Relaxed structures from a DFT study of a free-standing (110) film of 8 cation layers cut from cubic (fluorite, Fm-3m) CeO2; with 2 HF taken up on each face per 42 Å² cell

They can include metastable forms, forms that only their symmetry keeps from distorting, and reference structures, such as a clean host or a free molecule. Many lattices were held, and may come from another functional. Learned potentials proposed many of the starting structures, and made any amorphous part.

A film (16 Ce, 4 F, 4 H and 32 O atoms), relaxed in r2SCAN+rVV10:
56
Lattice="5.4268 0 0 0 7.6747 0 0 0 31.5" pbc="T T F"
F 5.367 0.006 6.989
F 0.07 3.844 6.989
H 3.348 1.921 8.027
H 2.078 5.759 8.026
O 3.895 1.931 8.823
O 1.534 5.769 8.824
Ce 5.425 0.004 9.04
Ce 0.004 3.841 9.04
O 1.159 1.916 9.224
O 4.27 5.754 9.224
O 4.064 0.109 10.938
Ce 2.64 1.921 10.944
O 1.364 3.946 10.938
Ce 2.788 5.758 10.944
O 4.066 3.733 10.951
O 1.362 7.571 10.951
O 1.332 1.927 12.827
O 4.095 5.765 12.827
Ce 0.001 0.002 12.871
O 4.05 1.912 12.919
Ce 5.426 3.839 12.871
O 1.377 5.75 12.919
O 1.353 0.025 14.776
Ce 2.72 1.919 14.791
O 1.358 3.814 14.802
O 4.073 3.863 14.776
Ce 2.706 5.757 14.791
O 4.068 7.652 14.802
Ce 5.419 0.001 16.709
O 1.359 1.895 16.724
O 4.07 1.943 16.699
Ce 0.006 3.838 16.709
O 4.066 5.732 16.724
O 1.354 5.781 16.699
O 4.089 0.008 18.581
Ce 2.711 1.918 18.629
O 1.335 3.845 18.582
Ce 2.713 5.756 18.629
O 4.044 3.831 18.673
O 1.38 7.668 18.674
Ce 0.072 0 20.557
O 4.073 1.811 20.56
O 1.348 2.024 20.551
Ce 5.35 3.838 20.555
O 1.347 5.65 20.56
O 4.072 5.863 20.55
O 1.551 0.003 22.281
O 3.867 3.841 22.271
Ce 2.713 1.918 22.459
Ce 2.709 5.756 22.46
O 1.177 3.831 22.684
O 4.242 7.669 22.669
H 4.766 0 23.481
H 0.611 3.835 23.467
F 2.826 1.911 24.508
F 2.752 5.766 24.511

A film (16 Ce, 4 F, 4 H and 32 O atoms), relaxed in r2SCAN+rVV10:
56
Lattice="5.4268 0 0 0 7.6747 0 0 0 32.5" pbc="T T F"
F 0.093 0.007 7.01
F 5.397 3.834 7.009
H 2.062 1.92 8.039
H 3.338 5.757 8.047
O 1.529 1.929 8.845
O 3.891 5.765 8.839
Ce 0 0.001 9.06
Ce 5.421 3.838 9.06
O 4.265 1.914 9.24
O 1.154 5.752 9.245
O 1.36 0.107 10.959
Ce 2.785 1.919 10.962
O 1.359 3.731 10.969
O 4.06 3.943 10.959
Ce 2.636 5.756 10.963
O 4.062 7.569 10.969
O 4.092 1.924 12.846
O 1.329 5.761 12.847
Ce 5.423 0.001 12.891
O 1.374 1.914 12.938
Ce 5.425 3.837 12.893
O 4.047 5.75 12.937
O 4.069 0.024 14.799
Ce 2.704 1.92 14.809
O 4.066 3.813 14.817
O 1.351 3.861 14.803
Ce 2.718 5.754 14.807
O 1.353 7.651 14.817
Ce 0.001 0.003 16.729
O 1.356 1.933 16.722
O 4.068 1.902 16.738
Ce 5.419 3.834 16.74
O 1.36 5.741 16.745
O 4.073 5.771 16.714
O 1.333 0.01 18.631
Ce 2.717 1.925 18.644
O 4.067 3.839 18.608
Ce 2.716 5.75 18.628
O 1.364 3.828 18.691
O 4.049 7.673 18.665
O 4.121 1.976 20.542
O 4.118 5.698 20.521
Ce 5.389 0.004 20.569
O 1.398 1.855 20.624
Ce 0.057 3.835 20.636
O 1.405 5.818 20.592
O 3.921 7.652 22.257
Ce 2.801 1.994 22.442
O 1.524 3.864 22.417
Ce 2.802 5.685 22.378
O 4.1 3.87 22.477
F 1.301 7.638 22.575
F 2.768 1.44 24.537
O 2.76 6.503 24.774
H 2.755 7.497 24.766
H 3.344 6.24 25.491

A film (16 Ce, 4 F, 4 H and 32 O atoms), relaxed in r2SCAN+rVV10:
56
Lattice="5.4268 0 0 0 7.6747 0 0 0 32.5" pbc="T T F"
H 4.793 7.175 6.996
H 5.411 5.914 7.681
O 5.402 6.907 7.689
F 5.383 4.281 7.942
F 1.379 1.895 9.874
Ce 5.335 3.904 10.073
O 4.019 5.772 10.119
Ce 5.333 7.595 10.136
O 4.195 1.879 10.152
O 1.171 5.787 10.162
O 1.312 0.087 11.92
Ce 2.75 1.918 11.929
O 1.32 3.751 11.89
Ce 2.66 5.75 11.897
O 4.025 3.851 11.973
O 4.028 7.648 11.995
O 1.343 5.746 13.826
Ce 5.424 0 13.887
O 1.379 1.927 13.887
O 4.086 1.914 13.856
Ce 5.422 3.833 13.871
O 4.07 5.753 13.895
O 4.067 0.01 15.8
Ce 2.712 1.92 15.785
O 4.072 3.823 15.778
O 1.357 3.85 15.795
Ce 2.72 5.752 15.776
O 1.354 7.659 15.772
O 1.358 1.894 17.7
O 4.069 1.941 17.715
Ce 0.008 3.837 17.706
O 4.071 5.731 17.699
O 1.361 5.778 17.713
Ce 5.421 7.672 17.709
Ce 2.715 1.918 19.625
O 1.337 3.832 19.579
Ce 2.713 5.756 19.624
O 4.09 7.668 19.578
O 1.382 0.003 19.67
O 4.046 3.842 19.669
O 4.072 1.812 21.545
Ce 5.352 3.838 21.55
O 1.35 5.652 21.547
Ce 0.074 0 21.556
O 1.347 2.023 21.557
O 4.074 5.864 21.557
O 3.866 3.833 23.26
O 1.551 7.669 23.287
Ce 2.711 1.919 23.456
Ce 2.717 5.759 23.457
O 4.243 0.014 23.656
O 1.177 3.848 23.689
H 0.582 3.84 24.451
H 4.734 7.672 24.487
F 2.825 1.905 25.504
F 2.974 5.788 25.494
